Relaxed structures from a DFT study of these cases:
- the reaction C4H9S* + H2O → BuSH + OH* at a full inhibitor layer of butanethiol (bound by BuSH + OH* → C4H9S* + H2O; 5.6 per nm²) on Cu2O(100) with 5.6 bridging OH per nm² (a model of copper's native oxide)
- H2O adsorbed on a full inhibitor layer of butanethiol (bound by BuSH + OH* → C4H9S* + H2O; 5.6 per nm²) on Cu2O(100) with 5.6 bridging OH per nm² (a model of copper's native oxide)

They can include metastable forms and reference structures, such as a clean host or a free molecule. Learned potentials proposed many of the starting structures, and made any amorphous part.

A slab (C32Cu64H82O33S8), relaxed in r2SCAN+rVV10 with the first 56 atoms held:
219
Lattice="11.9648 0 0 0 11.9648 0 0 0 30" pbc="T T F"
H 2.984 0.804 6.008
H 8.967 0.816 6.012
H 5.975 3.802 6.002
H 11.955 3.81 6.005
H 2.991 6.791 6.003
H 8.97 6.787 6
H 5.982 9.79 6.003
H 11.963 9.783 6.015
O 5.976 2.989 6.521
O 11.957 2.994 6.521
O 2.989 5.976 6.522
O 8.971 5.975 6.521
O 5.98 8.975 6.521
O 11.962 8.967 6.53
O 2.984 11.954 6.526
O 8.966 11.963 6.525
Cu 1.565 0.014 7.71
Cu 4.402 0.014 7.711
Cu 7.549 0.019 7.712
Cu 10.384 0.017 7.71
Cu 1.411 3.013 7.706
Cu 4.558 3.011 7.706
Cu 7.394 3.013 7.707
Cu 10.54 3.014 7.707
Cu 1.57 6.001 7.707
Cu 4.406 5.999 7.709
Cu 7.552 5.999 7.706
Cu 10.388 6.001 7.708
Cu 1.416 8.988 7.714
Cu 4.563 8.997 7.707
Cu 7.397 8.995 7.708
Cu 10.542 8.988 7.713
O 5.975 0.001 8.656
O 2.984 2.989 8.651
O 8.967 2.991 8.653
O 5.98 5.982 8.652
O 11.962 5.983 8.652
O 2.992 8.972 8.655
O 8.968 8.971 8.656
O 11.957 11.963 8.655
Cu 2.983 1.487 9.713
Cu 5.978 1.505 9.71
Cu 8.969 1.488 9.714
Cu 11.959 1.503 9.708
Cu 2.985 4.491 9.708
Cu 5.98 4.481 9.716
Cu 8.97 4.493 9.71
Cu 11.96 4.482 9.714
Cu 2.989 7.469 9.715
Cu 5.978 7.486 9.708
Cu 8.969 7.469 9.718
Cu 11.961 7.485 9.71
Cu 2.986 10.476 9.71
Cu 5.977 10.463 9.717
Cu 8.969 10.476 9.71
Cu 11.958 10.46 9.715
O 0.003 2.99 10.789
O 5.992 2.99 10.792
O 2.991 5.977 10.789
O 8.982 5.978 10.794
O 0.012 8.97 10.793
O 5.982 8.97 10.79
O 2.994 11.962 10.792
O 8.978 11.962 10.791
Cu 7.482 8.967 11.848
Cu 7.499 0 11.877
Cu 1.498 2.986 11.854
Cu 4.512 2.991 11.876
Cu 7.488 2.991 11.857
Cu 10.494 2.994 11.88
Cu 1.518 5.984 11.883
Cu 4.487 5.975 11.852
Cu 7.502 5.982 11.878
Cu 10.477 5.981 11.86
Cu 1.506 8.973 11.862
Cu 4.51 8.977 11.885
Cu 10.496 8.972 11.875
Cu 1.518 11.962 11.882
Cu 4.489 11.962 11.856
Cu 10.475 11.957 11.852
O 5.987 0.002 12.908
O 2.997 2.989 12.904
O 8.984 2.996 12.913
O 0.007 5.99 12.916
O 5.985 5.985 12.903
O 3 8.981 12.92
O 8.98 8.97 12.898
O 0.005 11.963 12.91
Cu 3.177 1.422 13.897
Cu 9.158 1.42 13.893
Cu 0.18 1.56 13.914
Cu 6.168 1.564 13.911
Cu 0.186 4.415 13.896
Cu 6.171 4.414 13.89
Cu 3.171 4.547 13.913
Cu 9.154 4.56 13.918
Cu 3.169 7.401 13.897
Cu 9.152 7.401 13.89
Cu 0.197 7.55 13.922
Cu 6.162 7.543 13.912
Cu 0.186 10.391 13.896
Cu 6.161 10.39 13.889
Cu 3.173 10.544 13.925
Cu 9.162 10.524 13.91
S 3.667 0.017 15.42
S 0.666 2.997 15.411
S 6.663 3.001 15.405
S 3.656 5.983 15.411
S 9.642 5.998 15.414
S 0.685 8.987 15.419
S 6.65 8.98 15.409
S 9.638 11.963 15.405
H 4.377 2.792 16.185
H 10.334 2.794 16.159
H 1.366 5.765 16.176
H 7.352 5.789 16.18
H 4.356 8.766 16.166
H 10.359 8.767 16.179
H 7.345 11.744 16.161
H 1.378 11.777 16.19
C 2.318 0.086 16.674
C 8.283 0.051 16.652
C 5.32 3.065 16.666
C 11.273 3.057 16.655
C 2.306 6.037 16.664
C 8.293 6.061 16.666
C 5.295 9.038 16.657
C 11.296 9.043 16.669
H 2.244 1.132 16.979
H 8.205 1.094 16.964
H 5.247 4.111 16.972
H 11.201 4.1 16.97
H 2.23 7.081 16.975
H 8.217 7.107 16.973
H 5.218 10.083 16.966
H 11.215 10.088 16.976
H 5.655 1.121 17.502
H 11.587 1.103 17.48
H 2.639 4.088 17.495
H 8.619 4.116 17.505
H 5.62 7.091 17.491
H 11.628 7.098 17.506
H 2.657 10.108 17.514
H 8.61 10.066 17.482
C 11.555 2.141 17.83
C 5.631 2.162 17.843
C 2.607 5.127 17.84
C 8.593 5.156 17.846
C 5.591 8.131 17.835
C 11.597 8.138 17.848
C 8.583 11.105 17.827
C 2.62 11.148 17.855
H 0.582 2.369 18.241
H 6.634 2.393 18.221
H 3.604 5.36 18.234
H 9.593 5.387 18.234
H 0.631 8.371 18.239
H 6.588 8.362 18.229
H 9.581 11.336 18.218
H 3.614 11.389 18.252
H 9.519 2.064 18.512
H 3.566 8.048 18.549
H 3.617 2.083 18.593
H 0.582 5.041 18.556
H 6.571 5.082 18.57
H 9.574 8.053 18.566
H 6.56 11.024 18.551
H 0.591 11.053 18.562
C 10.508 2.29 18.929
C 4.559 8.286 18.947
C 7.556 11.26 18.944
C 4.618 2.321 18.971
C 1.576 5.276 18.954
C 7.567 5.316 18.962
C 10.568 8.292 18.962
C 1.581 11.296 18.963
H 7.516 0.347 19.248
H 10.469 3.338 19.244
H 1.53 0.381 19.272
H 4.58 3.373 19.274
H 1.534 6.327 19.262
H 7.53 6.369 19.265
H 4.52 9.338 19.252
H 10.524 9.344 19.266
H 4.944 0.396 19.925
H 10.809 0.352 19.864
H 1.894 3.343 19.909
H 7.88 3.39 19.917
H 4.874 6.358 19.9
H 10.889 6.365 19.915
H 7.878 9.333 19.898
H 1.92 9.361 19.899
C 10.771 1.409 20.143
C 4.924 1.457 20.188
C 1.862 4.403 20.168
C 7.854 4.45 20.18
C 4.845 7.417 20.165
C 10.856 7.425 20.179
C 1.867 10.417 20.174
C 7.845 10.394 20.161
H 5.903 1.706 20.607
H 11.723 1.661 20.616
H 2.827 4.655 20.617
H 8.823 4.701 20.622
H 5.811 7.67 20.609
H 11.822 7.679 20.624
H 2.829 10.672 20.631
H 8.81 10.651 20.605
H 9.983 1.526 20.892
H 1.097 4.527 20.937
H 4.079 7.547 20.933
H 10.091 7.554 20.948
H 1.081 10.512 20.93
H 7.079 10.523 20.93
H 4.174 1.6 20.967
H 7.091 4.584 20.95
H 1.916 0.392 21.715
O 1.894 1.294 22.048
H 1.757 1.199 22.994

A slab (C32Cu64H82O33S8), relaxed in r2SCAN+rVV10 with the first 56 atoms held:
219
Lattice="11.9648 0 0 0 11.9648 0 0 0 30" pbc="T T F"
H 2.984 0.804 6.008
H 8.967 0.816 6.012
H 5.975 3.802 6.002
H 11.955 3.81 6.005
H 2.991 6.791 6.003
H 8.97 6.787 6
H 5.982 9.79 6.003
H 11.963 9.783 6.015
O 5.976 2.989 6.521
O 11.957 2.994 6.521
O 2.989 5.976 6.522
O 8.971 5.975 6.521
O 5.98 8.975 6.521
O 11.962 8.967 6.53
O 2.984 11.954 6.526
O 8.966 11.963 6.525
Cu 1.565 0.014 7.71
Cu 4.402 0.014 7.711
Cu 7.549 0.019 7.712
Cu 10.384 0.017 7.71
Cu 1.411 3.013 7.706
Cu 4.558 3.011 7.706
Cu 7.394 3.013 7.707
Cu 10.54 3.014 7.707
Cu 1.57 6.001 7.707
Cu 4.406 5.999 7.709
Cu 7.552 5.999 7.706
Cu 10.388 6.001 7.708
Cu 1.416 8.988 7.714
Cu 4.563 8.997 7.707
Cu 7.397 8.995 7.708
Cu 10.542 8.988 7.713
O 5.975 0.001 8.656
O 2.984 2.989 8.651
O 8.967 2.991 8.653
O 5.98 5.982 8.652
O 11.962 5.983 8.652
O 2.992 8.972 8.655
O 8.968 8.971 8.656
O 11.957 11.963 8.655
Cu 2.983 1.487 9.713
Cu 5.978 1.505 9.71
Cu 8.969 1.488 9.714
Cu 11.959 1.503 9.708
Cu 2.985 4.491 9.708
Cu 5.98 4.481 9.716
Cu 8.97 4.493 9.71
Cu 11.96 4.482 9.714
Cu 2.989 7.469 9.715
Cu 5.978 7.486 9.708
Cu 8.969 7.469 9.718
Cu 11.961 7.485 9.71
Cu 2.986 10.476 9.71
Cu 5.977 10.463 9.717
Cu 8.969 10.476 9.71
Cu 11.958 10.46 9.715
O 0.008 2.989 10.789
O 5.984 2.991 10.792
O 2.99 5.978 10.789
O 8.986 5.978 10.793
O 0.02 8.969 10.794
O 5.971 8.97 10.791
O 2.996 11.963 10.793
O 8.965 11.962 10.792
Cu 7.484 2.98 11.849
Cu 4.488 5.982 11.846
Cu 7.473 8.966 11.846
Cu 10.467 11.961 11.848
Cu 1.517 0.004 11.878
Cu 4.483 0 11.869
Cu 1.503 2.979 11.854
Cu 4.509 2.983 11.882
Cu 10.495 2.981 11.875
Cu 1.519 5.963 11.884
Cu 7.504 5.983 11.873
Cu 10.483 5.956 11.857
Cu 1.51 8.988 11.867
Cu 4.503 8.995 11.894
Cu 10.499 8.966 11.87
Cu 7.491 11.961 11.886
O 0 0.007 12.9
O 2.997 2.974 12.912
O 8.981 2.969 12.901
O 0.01 5.928 12.917
O 5.986 5.989 12.896
O 2.997 9.029 12.935
O 8.978 8.965 12.888
O 5.979 11.96 12.923
Cu 3.128 1.424 13.939
Cu 9.144 1.39 13.88
Cu 0.194 1.548 13.93
Cu 6.177 1.551 13.927
Cu 0.189 4.355 13.905
Cu 6.174 4.408 13.868
Cu 3.192 4.536 13.908
Cu 9.139 4.53 13.909
Cu 3.172 7.431 13.881
Cu 9.156 7.387 13.865
Cu 0.176 7.503 13.9
Cu 6.154 7.546 13.907
Cu 0.161 10.399 13.888
Cu 6.163 10.38 13.896
Cu 9.16 10.519 13.901
Cu 3.166 10.581 13.96
S 6.69 3.009 15.39
S 3.663 5.999 15.38
S 9.633 5.979 15.389
S 0.641 8.96 15.38
S 6.648 8.967 15.416
S 9.644 11.95 15.403
S 3.636 0.045 15.478
S 0.665 2.963 15.452
H 1.374 5.776 16.146
H 10.316 8.754 16.147
H 10.32 2.748 16.157
H 4.423 2.805 16.23
H 7.344 5.786 16.165
H 4.353 8.771 16.167
H 7.352 11.723 16.161
H 1.343 11.824 16.254
C 2.315 6.049 16.633
C 8.286 6.065 16.644
C 11.261 9.004 16.637
C 8.289 0.034 16.651
C 11.246 3.029 16.666
C 5.375 3.103 16.679
C 5.291 9.036 16.662
C 2.3 0.032 16.753
H 2.237 7.091 16.947
H 8.213 7.115 16.933
H 8.208 1.077 16.96
H 11.157 4.077 16.96
H 5.301 4.157 16.953
H 11.198 10.043 16.968
H 5.223 10.082 16.966
H 2.282 1.036 17.182
H 2.6 9.958 17.265
H 11.553 7.036 17.439
H 11.558 1.095 17.548
H 2.654 4.1 17.461
H 8.604 4.134 17.516
H 5.597 7.089 17.501
H 8.613 10.051 17.485
H 5.722 1.187 17.573
C 2.617 5.138 17.807
C 8.591 5.181 17.837
C 5.574 8.129 17.844
C 11.551 8.071 17.797
C 2.594 10.921 17.782
C 8.592 11.091 17.827
C 11.507 2.142 17.869
C 5.727 2.24 17.874
H 6.749 2.47 18.199
H 3.611 5.376 18.206
H 9.597 5.409 18.21
H 0.592 8.274 18.183
H 6.571 8.352 18.241
H 3.605 11.073 18.178
H 9.593 11.318 18.213
H 0.521 2.391 18.297
H 9.453 2.066 18.487
H 0.588 5.045 18.509
H 9.536 7.999 18.545
H 6.578 5.139 18.585
H 3.544 8.068 18.562
H 0.584 10.965 18.575
H 6.571 11.034 18.559
H 3.754 2.2 18.725
C 10.425 2.315 18.93
C 1.578 5.285 18.913
C 10.537 8.236 18.924
C 7.572 11.255 18.949
C 4.773 2.451 19.044
C 7.58 5.373 18.962
C 4.543 8.283 18.961
C 1.609 10.87 18.951
H 10.365 3.371 19.208
H 1.53 6.332 19.226
H 7.555 6.432 19.242
H 10.502 9.29 19.221
H 7.549 0.341 19.257
H 4.753 3.516 19.305
H 4.52 9.328 19.288
H 1.672 9.881 19.417
H 1.816 0.97 19.608
H 1.908 3.356 19.837
H 10.763 0.419 19.935
H 4.852 6.334 19.873
H 10.88 6.319 19.889
H 7.87 9.32 19.892
H 5.143 0.565 20.05
H 7.899 3.467 19.953
C 1.877 11.923 20.017
C 1.859 4.41 20.127
C 10.84 7.38 20.146
C 10.646 1.478 20.181
C 7.872 4.532 20.196
C 4.823 7.388 20.161
C 7.855 10.379 20.161
C 5.147 1.635 20.273
H 2.878 11.792 20.434
H 6.15 1.893 20.622
H 2.816 4.672 20.587
H 8.84 4.794 20.631
H 5.788 7.629 20.614
H 11.806 7.647 20.582
H 8.827 10.619 20.601
H 11.546 1.794 20.714
H 1.149 11.85 20.828
H 9.804 1.569 20.87
H 1.076 4.524 20.881
H 4.057 7.503 20.93
H 10.08 7.509 20.919
H 7.098 10.518 20.935
H 7.111 4.679 20.966
H 4.456 1.813 21.1
H 2.126 2.758 21.884
H 2.205 1.284 22.223
O 2.273 2.157 22.62

A slab (C32Cu64H80O32S8), relaxed in r2SCAN+rVV10 with the first 56 atoms held:
216
Lattice="11.9648 0 0 0 11.9648 0 0 0 30" pbc="T T F"
H 2.984 0.804 6.008
H 8.967 0.816 6.012
H 5.975 3.802 6.002
H 11.955 3.81 6.005
H 2.991 6.791 6.003
H 8.97 6.787 6
H 5.982 9.79 6.003
H 11.963 9.783 6.015
O 5.976 2.989 6.521
O 11.957 2.994 6.521
O 2.989 5.976 6.522
O 8.971 5.975 6.521
O 5.98 8.975 6.521
O 11.962 8.967 6.53
O 2.984 11.954 6.526
O 8.966 11.963 6.525
Cu 1.565 0.014 7.71
Cu 4.402 0.014 7.711
Cu 7.549 0.019 7.712
Cu 10.384 0.017 7.71
Cu 1.411 3.013 7.706
Cu 4.558 3.011 7.706
Cu 7.394 3.013 7.707
Cu 10.54 3.014 7.707
Cu 1.57 6.001 7.707
Cu 4.406 5.999 7.709
Cu 7.552 5.999 7.706
Cu 10.388 6.001 7.708
Cu 1.416 8.988 7.714
Cu 4.563 8.997 7.707
Cu 7.397 8.995 7.708
Cu 10.542 8.988 7.713
O 5.975 0.001 8.656
O 2.984 2.989 8.651
O 8.967 2.991 8.653
O 5.98 5.982 8.652
O 11.962 5.983 8.652
O 2.992 8.972 8.655
O 8.968 8.971 8.656
O 11.957 11.963 8.655
Cu 2.983 1.487 9.713
Cu 5.978 1.505 9.71
Cu 8.969 1.488 9.714
Cu 11.959 1.503 9.708
Cu 2.985 4.491 9.708
Cu 5.98 4.481 9.716
Cu 8.97 4.493 9.71
Cu 11.96 4.482 9.714
Cu 2.989 7.469 9.715
Cu 5.978 7.486 9.708
Cu 8.969 7.469 9.718
Cu 11.961 7.485 9.71
Cu 2.986 10.476 9.71
Cu 5.977 10.463 9.717
Cu 8.969 10.476 9.71
Cu 11.958 10.46 9.715
O 0.003 2.99 10.789
O 5.99 2.99 10.792
O 2.993 5.977 10.79
O 8.98 5.978 10.793
O 0.006 8.97 10.793
O 5.988 8.97 10.79
O 2.994 11.962 10.791
O 8.978 11.962 10.791
Cu 7.5 -0.001 11.878
Cu 1.498 2.986 11.854
Cu 4.51 2.991 11.877
Cu 7.485 2.988 11.857
Cu 10.492 2.992 11.878
Cu 1.518 5.981 11.881
Cu 4.489 5.975 11.854
Cu 7.501 5.982 11.88
Cu 10.475 5.977 11.858
Cu 1.502 8.969 11.858
Cu 4.512 8.973 11.879
Cu 7.485 8.968 11.852
Cu 10.494 8.973 11.881
Cu 1.518 11.962 11.881
Cu 4.491 11.959 11.855
Cu 10.475 11.959 11.853
O 0.005 0 12.909
O 5.987 -0.001 12.908
O 2.996 2.99 12.905
O 8.981 2.991 12.911
O 0.006 5.985 12.913
O 5.986 5.984 12.907
O 2.999 8.973 12.91
O 8.98 8.974 12.908
Cu 3.176 1.419 13.892
Cu 9.16 1.419 13.896
Cu 0.183 1.56 13.915
Cu 6.161 1.562 13.912
Cu 0.186 4.411 13.896
Cu 6.163 4.411 13.893
Cu 3.17 4.55 13.913
Cu 9.155 4.553 13.915
Cu 3.17 7.399 13.893
Cu 9.151 7.4 13.892
Cu 0.187 7.546 13.917
Cu 6.17 7.542 13.915
Cu 0.181 10.39 13.892
Cu 6.165 10.39 13.891
Cu 3.175 10.535 13.915
Cu 9.161 10.53 13.918
S 3.664 0.007 15.41
S 9.643 0.004 15.413
S 0.673 2.997 15.412
S 6.649 2.998 15.41
S 3.657 5.986 15.411
S 9.641 5.991 15.412
S 0.674 8.983 15.414
S 6.658 8.98 15.411
H 4.358 2.784 16.175
H 10.346 2.786 16.173
H 1.366 5.771 16.174
H 7.35 5.776 16.176
H 4.366 8.764 16.169
H 10.348 8.767 16.175
H 1.374 11.757 16.175
H 7.351 11.755 16.173
C 2.314 0.067 16.662
C 8.289 0.064 16.662
C 5.298 3.058 16.662
C 11.286 3.056 16.662
C 2.305 6.046 16.662
C 8.29 6.048 16.664
C 5.304 9.038 16.66
C 11.286 9.04 16.664
H 2.236 1.112 16.969
H 8.212 1.108 16.969
H 5.221 4.103 16.969
H 11.21 4.101 16.972
H 2.228 7.091 16.968
H 8.214 7.092 16.974
H 5.226 10.082 16.968
H 11.208 10.085 16.973
H 5.633 1.113 17.498
H 11.615 1.108 17.493
H 2.64 4.102 17.5
H 8.62 4.1 17.496
H 5.634 7.092 17.495
H 11.616 7.093 17.498
H 2.649 10.087 17.499
H 8.62 10.083 17.498
C 11.583 2.147 17.839
C 5.601 2.152 17.84
C 2.607 5.142 17.841
C 8.591 5.14 17.841
C 5.602 8.131 17.838
C 11.585 8.133 17.842
C 2.615 11.127 17.841
C 8.589 11.123 17.841
H 0.615 2.38 18.235
H 6.598 2.388 18.232
H 3.604 5.378 18.233
H 9.588 5.372 18.233
H 0.617 8.367 18.236
H 6.597 8.365 18.234
H 3.612 11.363 18.235
H 9.586 11.357 18.233
H 3.578 2.062 18.562
H 9.557 2.062 18.552
H 0.583 5.051 18.561
H 6.566 5.056 18.559
H 3.575 8.042 18.55
H 9.56 8.05 18.557
H 0.59 11.039 18.556
H 6.565 11.033 18.561
C 4.568 8.282 18.949
C 4.572 2.306 18.955
C 10.551 2.298 18.951
C 1.577 5.294 18.955
C 7.561 5.293 18.955
C 10.553 8.286 18.955
C 1.583 11.279 18.953
C 7.559 11.276 18.955
H 1.538 0.366 19.258
H 7.512 0.363 19.257
H 10.508 3.348 19.261
H 4.525 3.358 19.257
H 1.529 6.346 19.257
H 7.519 6.345 19.26
H 4.522 9.333 19.254
H 10.511 9.336 19.262
H 4.902 0.383 19.914
H 10.871 0.367 19.895
H 1.906 3.371 19.913
H 7.88 3.365 19.907
H 4.889 6.356 19.903
H 10.872 6.356 19.903
H 1.907 9.352 19.906
H 7.888 9.352 19.912
C 4.866 1.443 20.175
C 10.836 1.425 20.166
C 1.87 4.432 20.175
C 7.848 4.425 20.172
C 4.855 7.415 20.167
C 10.838 7.415 20.171
C 1.872 10.412 20.172
C 7.852 10.413 20.174
H 5.831 1.705 20.617
H 11.799 1.681 20.615
H 2.835 4.693 20.617
H 8.814 4.681 20.617
H 5.819 7.672 20.613
H 11.802 7.67 20.618
H 2.836 10.67 20.618
H 8.818 10.674 20.616
H 10.067 1.549 20.932
H 4.102 1.572 20.944
H 1.106 4.561 20.944
H 7.083 4.555 20.941
H 4.088 7.544 20.934
H 10.07 7.542 20.937
H 1.104 10.54 20.939
H 7.088 10.541 20.944

A slab (C28Cu64H72O33S7), relaxed in r2SCAN+rVV10 with the first 56 atoms held:
204
Lattice="11.9648 0 0 0 11.9648 0 0 0 30" pbc="T T F"
H 2.984 0.804 6.008
H 8.967 0.816 6.012
H 5.975 3.802 6.002
H 11.955 3.81 6.005
H 2.991 6.791 6.003
H 8.97 6.787 6
H 5.982 9.79 6.003
H 11.963 9.783 6.015
O 5.976 2.989 6.521
O 11.957 2.994 6.521
O 2.989 5.976 6.522
O 8.971 5.975 6.521
O 5.98 8.975 6.521
O 11.962 8.967 6.53
O 2.984 11.954 6.526
O 8.966 11.963 6.525
Cu 1.565 0.014 7.71
Cu 4.402 0.014 7.711
Cu 7.549 0.019 7.712
Cu 10.384 0.017 7.71
Cu 1.411 3.013 7.706
Cu 4.558 3.011 7.706
Cu 7.394 3.013 7.707
Cu 10.54 3.014 7.707
Cu 1.57 6.001 7.707
Cu 4.406 5.999 7.709
Cu 7.552 5.999 7.706
Cu 10.388 6.001 7.708
Cu 1.416 8.988 7.714
Cu 4.563 8.997 7.707
Cu 7.397 8.995 7.708
Cu 10.542 8.988 7.713
O 5.975 0.001 8.656
O 2.984 2.989 8.651
O 8.967 2.991 8.653
O 5.98 5.982 8.652
O 11.962 5.983 8.652
O 2.992 8.972 8.655
O 8.968 8.971 8.656
O 11.957 11.963 8.655
Cu 2.983 1.487 9.713
Cu 5.978 1.505 9.71
Cu 8.969 1.488 9.714
Cu 11.959 1.503 9.708
Cu 2.985 4.491 9.708
Cu 5.98 4.481 9.716
Cu 8.97 4.493 9.71
Cu 11.96 4.482 9.714
Cu 2.989 7.469 9.715
Cu 5.978 7.486 9.708
Cu 8.969 7.469 9.718
Cu 11.961 7.485 9.71
Cu 2.986 10.476 9.71
Cu 5.977 10.463 9.717
Cu 8.969 10.476 9.71
Cu 11.958 10.46 9.715
O 5.965 2.991 10.787
O 11.914 2.989 10.779
O 3.006 5.977 10.788
O 8.991 5.979 10.797
O 6.017 8.97 10.796
O 11.963 8.969 10.799
O 3.011 11.962 10.788
O 8.966 11.962 10.795
Cu 1.45 2.985 11.831
Cu 4.506 5.989 11.849
Cu 7.497 0.007 11.896
Cu 4.478 2.986 11.857
Cu 7.442 2.977 11.868
Cu 10.427 2.974 11.86
Cu 1.534 5.973 11.884
Cu 7.516 5.983 11.889
Cu 10.489 5.975 11.863
Cu 1.507 8.961 11.852
Cu 4.532 8.973 11.876
Cu 7.509 8.989 11.873
Cu 10.501 8.983 11.914
Cu 1.531 11.949 11.868
Cu 10.463 11.949 11.859
Cu 4.5 11.957 11.862
O 5.984 0.008 12.93
O 2.952 2.983 12.868
O 8.929 2.96 12.921
O 0.025 5.969 12.919
O 5.998 5.987 12.911
O 3.014 8.972 12.899
O 0.014 11.925 12.889
O 8.991 9.021 12.955
Cu 3.135 1.416 13.847
Cu 0.042 1.537 13.829
Cu 0.016 4.371 13.834
Cu 3.211 4.545 13.837
Cu 9.12 1.4 13.93
Cu 6.107 1.567 13.947
Cu 6.099 4.409 13.905
Cu 9.133 4.531 13.904
Cu 3.132 7.4 13.895
Cu 9.146 7.412 13.894
Cu 6.204 7.538 13.919
Cu 0.137 7.563 13.892
Cu 0.174 10.368 13.9
Cu 6.199 10.406 13.908
Cu 3.084 10.539 13.913
Cu 9.152 10.587 13.969
O 0.099 2.948 15.021
S 3.525 0.032 15.407
S 3.509 5.946 15.409
S 9.639 5.969 15.39
S 0.636 8.962 15.427
S 6.64 8.98 15.424
S 9.619 0.047 15.5
H 11.249 2.927 15.54
S 6.545 3.011 15.452
H 1.119 5.93 15.772
H 4.307 8.818 16.066
H 1.195 11.866 16.098
H 4.242 2.803 16.174
H 7.375 5.738 16.223
H 10.301 8.789 16.181
H 7.312 11.81 16.222
C 1.984 5.82 16.433
H 1.928 3.681 16.512
C 2.127 0.162 16.607
C 5.232 9.021 16.612
C 8.247 0.088 16.733
C 5.173 3.068 16.681
C 8.333 5.987 16.687
C 11.246 9.03 16.675
H 2.071 1.214 16.898
H 5.094 4.11 16.998
H 5.177 10.046 16.986
H 11.194 10.07 17.003
H 8.183 1.124 17.074
H 1.996 6.687 17.097
H 8.275 7.015 17.051
C 1.89 4.523 17.211
H 11.724 4.688 17.295
H 5.476 7.012 17.307
H 8.723 4.001 17.392
H 5.472 1.111 17.503
H 11.473 7.059 17.48
H 8.558 10.079 17.51
H 2.377 10.185 17.47
C 5.429 8.02 17.733
C 8.682 5.018 17.801
C 11.524 8.092 17.835
C 2.381 11.228 17.803
C 5.447 2.148 17.855
H 0.277 2.328 17.927
H 2.741 4.426 17.893
C 8.511 11.106 17.888
C 0.579 4.471 17.989
H 9.684 5.247 18.182
H 3.339 8.046 18.218
H 6.388 8.201 18.232
H 0.583 8.252 18.196
H 3.386 11.427 18.198
H 6.439 2.367 18.266
H 9.491 11.329 18.327
H 3.411 2.069 18.548
H 6.459 10.988 18.521
H 0.35 11.254 18.518
H 6.68 4.843 18.571
H 9.525 8.14 18.626
C 0.33 3.132 18.666
H 0.571 5.274 18.736
C 4.295 8.092 18.751
C 1.357 11.426 18.916
C 4.401 2.297 18.957
C 7.682 5.073 18.95
C 10.547 8.299 18.987
C 7.436 11.215 18.965
H 1.377 0.506 19.243
H 11.355 3.134 19.224
H 7.375 0.288 19.308
H 4.363 3.345 19.278
H 4.304 5.998 19.292
H 7.631 6.099 19.336
H 4.314 9.068 19.25
H 10.592 9.344 19.312
H 1.133 2.889 19.367
H 8.121 3.091 19.715
C 4.362 6.974 19.781
H 1.593 9.463 19.814
H 4.721 0.355 19.877
H 10.731 6.333 19.89
H 7.712 9.251 19.853
C 8.044 4.119 20.08
C 1.609 10.515 20.11
C 4.677 1.409 20.163
C 10.82 7.384 20.173
C 7.68 10.3 20.157
H 5.301 7.007 20.34
H 9.011 4.382 20.518
H 3.542 7.039 20.5
H 5.635 1.662 20.625
H 11.831 7.537 20.561
H 8.633 10.529 20.641
H 2.588 10.715 20.553
H 3.901 1.517 20.924
H 7.299 4.136 20.878
H 6.891 10.406 20.906
H 0.856 10.655 20.888
H 10.118 7.57 20.989
